Relaxed structures from a DFT study of flake-C10 adsorbed on Mo(321)

They can include metastable forms and reference structures, such as a clean host or a free molecule. Learned potentials proposed many of the starting structures, and made any amorphous part.

A slab (C10Mo99), relaxed in rev-vdW-DF2 with the first 45 atoms held:
109
Lattice="13.6343 0 0 -5.9991 12.2436 0 0 0 22.5" pbc="T T F"
Mo 0 0 6
Mo 2.363 1.36 6
Mo 4.727 2.721 6
Mo 7.09 4.081 6
Mo 9.453 5.442 6
Mo -1.818 6.802 6
Mo 0.545 8.162 6
Mo 2.909 9.523 6
Mo 5.272 10.883 6
Mo 9.271 0.291 6.841
Mo 11.635 1.652 6.841
Mo 0.364 3.012 6.841
Mo 2.727 4.373 6.841
Mo 5.09 5.733 6.841
Mo 7.453 7.093 6.841
Mo -3.818 8.454 6.841
Mo -1.454 9.814 6.841
Mo 0.909 11.175 6.841
Mo 4.908 0.583 7.683
Mo 7.272 1.943 7.683
Mo 9.635 3.304 7.683
Mo -1.636 4.664 7.683
Mo 0.727 6.025 7.683
Mo 3.09 7.385 7.683
Mo 5.454 8.745 7.683
Mo 7.817 10.106 7.683
Mo -3.454 11.466 7.683
Mo 0.545 0.875 8.525
Mo 2.909 2.235 8.525
Mo 5.272 3.595 8.525
Mo 7.635 4.956 8.525
Mo 9.998 6.316 8.525
Mo -1.272 7.677 8.525
Mo 1.091 9.037 8.525
Mo 3.454 10.397 8.525
Mo 5.817 11.758 8.525
Mo 9.817 1.166 9.366
Mo 12.18 2.526 9.366
Mo 0.909 3.887 9.366
Mo 3.272 5.247 9.366
Mo 5.636 6.608 9.366
Mo 7.999 7.968 9.366
Mo -3.272 9.328 9.366
Mo -0.909 10.689 9.366
Mo 1.454 12.049 9.366
Mo 3.096 0.117 10.23
Mo 5.463 1.462 10.237
Mo 7.819 2.81 10.216
Mo 10.181 4.174 10.192
Mo -1.056 5.56 10.193
Mo 1.29 6.915 10.216
Mo 3.652 8.273 10.22
Mo 6 9.642 10.21
Mo -5.261 11.005 10.22
Mo 8.179 5.832 11
Mo -3.057 7.222 10.969
Mo 12.396 0.429 11.09
Mo 1.131 1.78 11.081
Mo 3.492 3.126 11.075
Mo 5.838 4.486 11.084
Mo -0.698 8.597 11.098
Mo 1.667 9.946 11.084
Mo 4.028 11.31 11.079
Mo 8.029 0.722 11.925
Mo 10.37 2.082 11.907
Mo -0.878 3.424 11.918
Mo 1.494 4.763 11.926
Mo 3.875 6.131 11.921
Mo 6.219 7.485 11.925
Mo 8.55 8.915 11.865
Mo -2.696 10.257 11.921
Mo -0.34 11.599 11.931
Mo 10.766 5.052 12.606
Mo 3.626 0.986 12.839
Mo 5.999 2.342 12.792
Mo 8.324 3.728 12.807
Mo -0.475 6.435 12.756
Mo 1.908 7.768 12.767
Mo 4.223 9.175 12.781
Mo 6.531 10.528 12.787
Mo -4.718 11.891 12.817
Mo 8.767 6.685 13.337
Mo 12.89 1.284 13.503
Mo 1.632 2.586 13.499
Mo 4.012 3.973 13.508
Mo -2.56 7.99 13.492
Mo 2.18 10.77 13.507
Mo 4.531 12.179 13.516
Mo -0.08 9.357 13.639
Mo 6.351 5.309 13.682
Mo 6.18 0.13 14.215
Mo 8.58 1.528 14.24
Mo 2.01 5.563 14.237
Mo 4.313 6.992 14.246
Mo -4.676 9.721 14.248
Mo 10.819 3.117 14.271
Mo -0.443 4.412 14.28
Mo 6.688 8.296 14.303
Mo -2.219 10.873 14.304
C 8.392 5.13 14.794
C 9.886 5.112 14.788
C -1.506 6.392 14.886
C -0.868 7.698 14.915
C -2.983 6.346 15.166
C 7.703 6.343 15.21
C -1.567 8.913 15.23
C 8.443 7.572 15.409
C -3.697 7.591 15.527
C -3 8.892 15.469

A slab (C10Mo99), relaxed in rev-vdW-DF2 with the first 45 atoms held:
109
Lattice="13.6343 0 0 -5.9991 12.2436 0 0 0 22.5" pbc="T T F"
Mo 0 0 6
Mo 2.363 1.36 6
Mo 4.727 2.721 6
Mo 7.09 4.081 6
Mo 9.453 5.442 6
Mo -1.818 6.802 6
Mo 0.545 8.162 6
Mo 2.909 9.523 6
Mo 5.272 10.883 6
Mo 9.271 0.291 6.841
Mo 11.635 1.652 6.841
Mo 0.364 3.012 6.841
Mo 2.727 4.373 6.841
Mo 5.09 5.733 6.841
Mo 7.453 7.093 6.841
Mo -3.818 8.454 6.841
Mo -1.454 9.814 6.841
Mo 0.909 11.175 6.841
Mo 4.908 0.583 7.683
Mo 7.272 1.943 7.683
Mo 9.635 3.304 7.683
Mo -1.636 4.664 7.683
Mo 0.727 6.025 7.683
Mo 3.09 7.385 7.683
Mo 5.454 8.745 7.683
Mo 7.817 10.106 7.683
Mo -3.454 11.466 7.683
Mo 0.545 0.875 8.525
Mo 2.909 2.235 8.525
Mo 5.272 3.595 8.525
Mo 7.635 4.956 8.525
Mo 9.998 6.316 8.525
Mo -1.272 7.677 8.525
Mo 1.091 9.037 8.525
Mo 3.454 10.397 8.525
Mo 5.817 11.758 8.525
Mo 9.817 1.166 9.366
Mo 12.18 2.526 9.366
Mo 0.909 3.887 9.366
Mo 3.272 5.247 9.366
Mo 5.636 6.608 9.366
Mo 7.999 7.968 9.366
Mo -3.272 9.328 9.366
Mo -0.909 10.689 9.366
Mo 1.454 12.049 9.366
Mo 3.097 0.129 10.222
Mo 5.452 1.482 10.224
Mo 7.821 2.821 10.231
Mo 10.173 4.165 10.206
Mo -1.092 5.54 10.185
Mo 1.292 6.909 10.208
Mo 3.663 8.274 10.211
Mo 6.011 9.634 10.223
Mo -5.269 11.003 10.211
Mo -3.102 7.166 10.973
Mo -0.681 8.586 10.985
Mo 12.392 0.412 11.07
Mo 1.125 1.783 11.093
Mo 3.48 3.15 11.089
Mo 5.847 4.489 11.088
Mo 8.207 5.836 11.083
Mo 1.669 9.955 11.101
Mo 4.03 11.301 11.085
Mo -2.705 10.296 11.839
Mo 8.005 0.738 11.906
Mo 10.376 2.068 11.917
Mo -0.912 3.423 11.898
Mo 3.86 6.128 11.932
Mo 6.251 7.485 11.919
Mo 8.564 8.876 11.893
Mo -0.326 11.611 11.931
Mo 1.451 4.793 11.953
Mo -0.546 6.454 12.672
Mo 1.931 7.793 12.703
Mo 3.659 1.028 12.812
Mo 5.981 2.378 12.812
Mo 8.36 3.72 12.802
Mo 10.743 5.068 12.773
Mo 4.273 9.128 12.791
Mo 6.617 10.518 12.793
Mo -4.717 11.865 12.809
Mo -2.623 8.151 13.243
Mo 12.88 1.253 13.508
Mo 1.613 2.625 13.519
Mo 3.939 4.001 13.51
Mo 6.354 5.338 13.515
Mo -0.152 9.235 13.546
Mo 4.543 12.123 13.49
Mo 2.248 10.764 13.618
Mo 8.761 6.708 13.687
Mo 8.512 1.478 14.221
Mo 4.423 6.956 14.236
Mo 6.846 8.325 14.244
Mo -2.243 11.068 14.237
Mo 6.205 0.079 14.295
Mo 10.909 2.793 14.261
Mo -0.483 4.197 14.29
Mo 1.845 5.799 14.288
Mo -4.398 9.623 14.396
C -1.945 6.016 14.583
C -0.549 6.269 14.902
C -3.038 6.953 14.994
C 1.206 7.943 14.952
C 1.618 9.304 15.009
C -0.181 7.623 15.29
C 0.686 10.363 15.299
C -2.665 8.316 15.404
C -1.205 8.659 15.54
C -0.739 10.077 15.479
